Relaxed crystal structures

Hf2TaC3 (Pnma), relaxed in r2SCAN:
{"group": "Pnma", "cell": {"a": 6.466, "b": 4.574, "c": 9.7}, "sites": [["Hf", "4c", 0.124, 0.25, 0.249], ["Hf", "4c", 0.1264, 0.25, 0.9169], ["Ta", "4c", 0.1247, 0.25, 0.5841], ["C", "4c", 0.37, 0.25, 0.4191], ["C", "4c", 0.3753, 0.25, 0.7502], ["C", "4c", 0.3791, 0.25, 0.081]]}

Hf16Ta8C23F (Cm), no spin, relaxed in r2SCAN:
{"group": "Cm", "cell": {"a": 12.943, "b": 9.193, "c": 9.716, "beta": 90.12}, "sites": [["Hf", "2a", 0, 0, 0], ["Hf", "2a", 0.0001, 0, 0.3281], ["Hf", "2a", 0.2425, 0, 0.0043], ["Hf", "2a", 0.2441, 0, 0.6544], ["Hf", "2a", 0.4999, 0, 0.3265], ["Hf", "2a", 0.5051, 0, 0.0062], ["Hf", "2a", 0.7483, 0, 0.9981], ["Hf", "2a", 0.751, 0, 0.6595], ["Hf", "4b", 0.1237, 0.2507, 0.8277], ["Hf", "4b", 0.1255, 0.2487, 0.4938], ["Hf", "4b", 0.3738, 0.2503, 0.1619], ["Hf", "4b", 0.3757, 0.2491, 0.4948], ["Ta", "2a", 0.0001, 0, 0.6574], ["Ta", "2a", 0.2497, 0, 0.3293], ["Ta", "2a", 0.5122, 0, 0.6436], ["Ta", "2a", 0.7492, 0, 0.3295], ["Ta", "4b", 0.1248, 0.2502, 0.1626], ["Ta", "4b", 0.3743, 0.2758, 0.8297], ["C", "2a", 0.1244, 0, 0.8259], ["C", "2a", 0.1255, 0, 0.4963], ["C", "2a", 0.1263, 0, 0.1644], ["C", "2a", 0.3722, 0, 0.1615], ["C", "2a", 0.3759, 0, 0.4975], ["C", "2a", 0.6187, 0, 0.8242], ["C", "2a", 0.6252, 0, 0.4949], ["C", "2a", 0.6259, 0, 0.1634], ["C", "2a", 0.8723, 0, 0.1644], ["C", "2a", 0.8752, 0, 0.4953], ["C", "2a", 0.8762, 0, 0.828], ["C", "4b", 0.0021, 0.2494, 0.3257], ["C", "4b", 0.248, 0.2498, 0.3261], ["C", "4b", 0.2505, 0.2482, 0.9937], ["C", "4b", 0.2538, 0.2478, 0.6661], ["C", "4b", 0.4968, 0.2463, 0.6647], ["C", "4b", 0.498, 0.2482, 0.9934], ["F", "2a", 0.373, 0, 0.8319]]}

Hf32BC32 (P-43m), no spin, relaxed in r2SCAN:
{"group": "P-43m", "cell": {"a": 9.305}, "sites": [["B", "1a", 0, 0, 0], ["Hf", "4e", 0.139, 0.139, 0.139], ["Hf", "12i", 0.3776, 0.3776, 0.126], ["Hf", "12i", 0.1241, 0.1241, 0.625], ["Hf", "4e", 0.6255, 0.6255, 0.6255], ["C", "4e", 0.8867, 0.8867, 0.8867], ["C", "12i", 0.6263, 0.6263, 0.8754], ["C", "12i", 0.8738, 0.8738, 0.3786], ["C", "4e", 0.3757, 0.3757, 0.3757]]}

Hf32BC32 (R3m), no spin, relaxed in r2SCAN:
{"group": "R3m", "cell": {"a": 13.119, "c": 16.24}, "sites": [["B", "3a", 0, 0, 0.023], ["Hf", "3a", 0, 0, 0.1519], ["Hf", "9b", 0.9126, 0.0874, 0.9511], ["Hf", "9b", 0.0847, 0.9153, 0.2964], ["Hf", "9b", 0.8329, 0.1671, 0.7905], ["Hf", "18c", 0.4177, 0.0838, 0.9579], ["Hf", "9b", 0.8326, 0.1674, 0.2909], ["Hf", "9b", 0.7499, 0.2501, 0.123], ["Hf", "18c", 0.3319, 0.4169, 0.792], ["Hf", "3a", 0, 0, 0.6236], ["Hf", "9b", 0.5825, 0.4175, 0.792], ["C", "3a", 0, 0, 0.8685], ["C", "9b", 0.0729, 0.9271, 0.0413], ["C", "9b", 0.9163, 0.0837, 0.7069], ["C", "9b", 0.4991, 0.5009, 0.8745], ["C", "18c", 0.9192, 0.5842, 0.7088], ["C", "9b", 0.167, 0.833, 0.7069], ["C", "9b", 0.581, 0.419, 0.5467], ["C", "18c", 0.0006, 0.2514, 0.8733], ["C", "3a", 0, 0, 0.3774], ["C", "9b", 0.7501, 0.2499, 0.8746]]}

Hf2TaC3 (Pnma), relaxed in revTPSS:
{"group": "Pnma", "cell": {"a": 6.448, "b": 4.561, "c": 9.674}, "sites": [["Hf", "4c", 0.1241, 0.25, 0.2488], ["Hf", "4c", 0.1264, 0.25, 0.9169], ["Ta", "4c", 0.1246, 0.25, 0.5841], ["C", "4c", 0.3699, 0.25, 0.4191], ["C", "4c", 0.3753, 0.25, 0.7501], ["C", "4c", 0.3792, 0.25, 0.0811]]}
